Relaxed structures: I4/mmm TiAl3(112) on P3121 GaPO4(10-10)

2 cells of TiAl3(112) on 1 of GaPO4(10-10), with [11-1] along [1-210]; the film is strained by +2.2% and −4.2% in the plane and +0.7% along its normal. The learned potential PET-MAD placed the film on the substrate, for up to three pairs of terminations. DFT then relaxed up to 6 Å on each side of the interface, with the rest of the substrate held and the rest of the film rigid, and the same atoms of each slab alone.

The slab of P3121 GaPO4(10-10) alone (15 Ga, 60 O and 15 P atoms), relaxed in r2SCAN+rVV10:
90
Lattice="4.8423 0 0 0 11.0317 0 0 0 38.4" pbc="T T F"
O 4.493 2.232 7.607
O 2.364 1.399 8.742
P 3.863 1.833 8.851
O 4.492 0.606 9.64
Ga 1.389 0.32 9.724
O 3.604 8.827 9.925
O 3.915 2.981 9.96
P 2.81 9.055 11.127
O 1.82 10.299 11.074
Ga 3.429 2.827 11.637
O 1.912 7.865 11.553
O 1.737 2.086 11.8
O 3.676 9.445 12.412
O 3.671 4.29 12.617
O 4.412 1.424 12.832
O 4.296 6.685 12.938
Ga 1.127 7.382 13.079
P 1.09 1.75 13.156
P 3.524 5.516 13.53
Ga 3.424 10.819 13.505
O 2.058 5.906 13.713
O 1.767 0.549 13.802
O 1.188 2.978 14.046
O 1.146 8.8 14.264
O 4.077 5.123 14.912
O 4.194 10.399 15.103
Ga 0.229 3.677 15.436
P 0.236 9.193 15.436
O 4.194 7.987 15.769
O 4.077 2.231 15.96
O 1.139 9.586 16.608
O 1.246 4.31 16.805
O 2.047 1.446 17.132
O 1.823 6.722 17.138
P 3.514 1.839 17.328
Ga 3.517 7.354 17.334
Ga 1.096 0 17.731
P 1.093 5.516 17.737
O 4.245 0.633 17.928
O 4.468 5.908 17.933
O 3.668 3.044 18.261
O 3.561 8.8 18.457
O 1.656 5.123 19.105
O 1.773 10.399 19.296
Ga 2.65 3.677 19.63
P 2.657 9.193 19.63
O 1.773 7.987 19.963
O 1.656 2.231 20.154
O 3.561 9.586 20.802
O 3.668 4.31 20.998
O 4.468 1.446 21.326
O 4.245 6.722 21.331
P 1.093 1.839 21.522
Ga 1.096 7.354 21.528
Ga 3.517 0 21.925
P 3.514 5.516 21.931
O 1.823 0.633 22.121
O 2.047 5.908 22.127
O 1.246 3.044 22.454
O 1.139 8.8 22.651
O 4.077 5.123 23.299
O 4.194 10.399 23.49
Ga 0.229 3.677 23.823
P 0.236 9.193 23.823
O 4.194 7.987 24.156
O 4.077 2.231 24.347
O 1.422 4.296 25.001
O 1.132 9.596 25.013
O 1.77 6.715 25.476
O 2.174 1.459 25.707
Ga 3.489 7.299 25.663
P 3.648 1.858 25.794
P 1.109 5.433 25.967
O 4.416 5.702 26.062
Ga 1.271 10.977 26.236
O 4.441 0.677 26.349
O 3.857 3.067 26.749
O 3.404 8.694 26.775
O 1.566 4.961 27.341
Ga 3.323 4.476 27.761
O 2.09 10.497 27.811
P 2.61 9.057 28.059
O 1.342 8.183 28.181
O 3.641 6.32 28.414
O 3.587 8.936 29.228
Ga 0.102 7.484 29.385
O 3.075 4.367 29.63
P 2.935 5.907 29.85
O 1.489 6.307 30.007
O 3.873 6.64 30.795

The strained slab of I4/mmm TiAl3(112) alone (36 Al and 12 Ti atoms), relaxed in r2SCAN+rVV10:
48
Lattice="4.8423 0 0 0 11.0317 0 0 0 25.6" pbc="T T F"
Al 0.557 1.06 6.958
Al 0.557 6.576 6.958
Al 2.904 2.478 7.06
Ti 0.443 3.818 7.114
Al 2.904 5.157 7.061
Al 2.904 7.994 7.06
Ti 0.443 9.334 7.114
Al 2.904 10.674 7.06
Ti 3.897 1.06 9.332
Al 1.472 2.435 9.338
Al 1.471 5.201 9.338
Ti 3.896 6.576 9.332
Al 1.471 7.951 9.338
Al 1.471 10.717 9.337
Al 3.877 3.818 9.378
Al 3.878 9.334 9.379
Al 2.487 1.061 11.655
Al 0.067 2.449 11.658
Ti 2.487 3.818 11.655
Al 0.066 5.188 11.656
Al 2.487 6.577 11.655
Al 0.067 7.965 11.658
Ti 2.487 9.334 11.655
Al 0.066 10.703 11.656
Ti 1.107 1.06 13.952
Al 3.528 2.43 13.953
Al 1.107 3.819 13.952
Al 3.529 5.207 13.954
Ti 1.107 6.576 13.952
Al 3.528 7.945 13.953
Al 1.107 9.335 13.952
Al 3.529 10.723 13.954
Al 4.546 1.06 16.219
Ti 4.529 3.818 16.243
Al 4.546 6.576 16.219
Ti 4.529 9.334 16.243
Al 2.114 2.448 16.251
Al 2.113 5.186 16.251
Al 2.114 7.964 16.251
Al 2.113 10.702 16.251
Ti 3.134 1.062 18.494
Al 0.658 2.41 18.533
Al 0.657 5.232 18.535
Ti 3.134 6.578 18.494
Al 0.658 7.926 18.533
Al 0.657 10.748 18.535
Al 3.012 3.822 18.608
Al 3.012 9.338 18.608
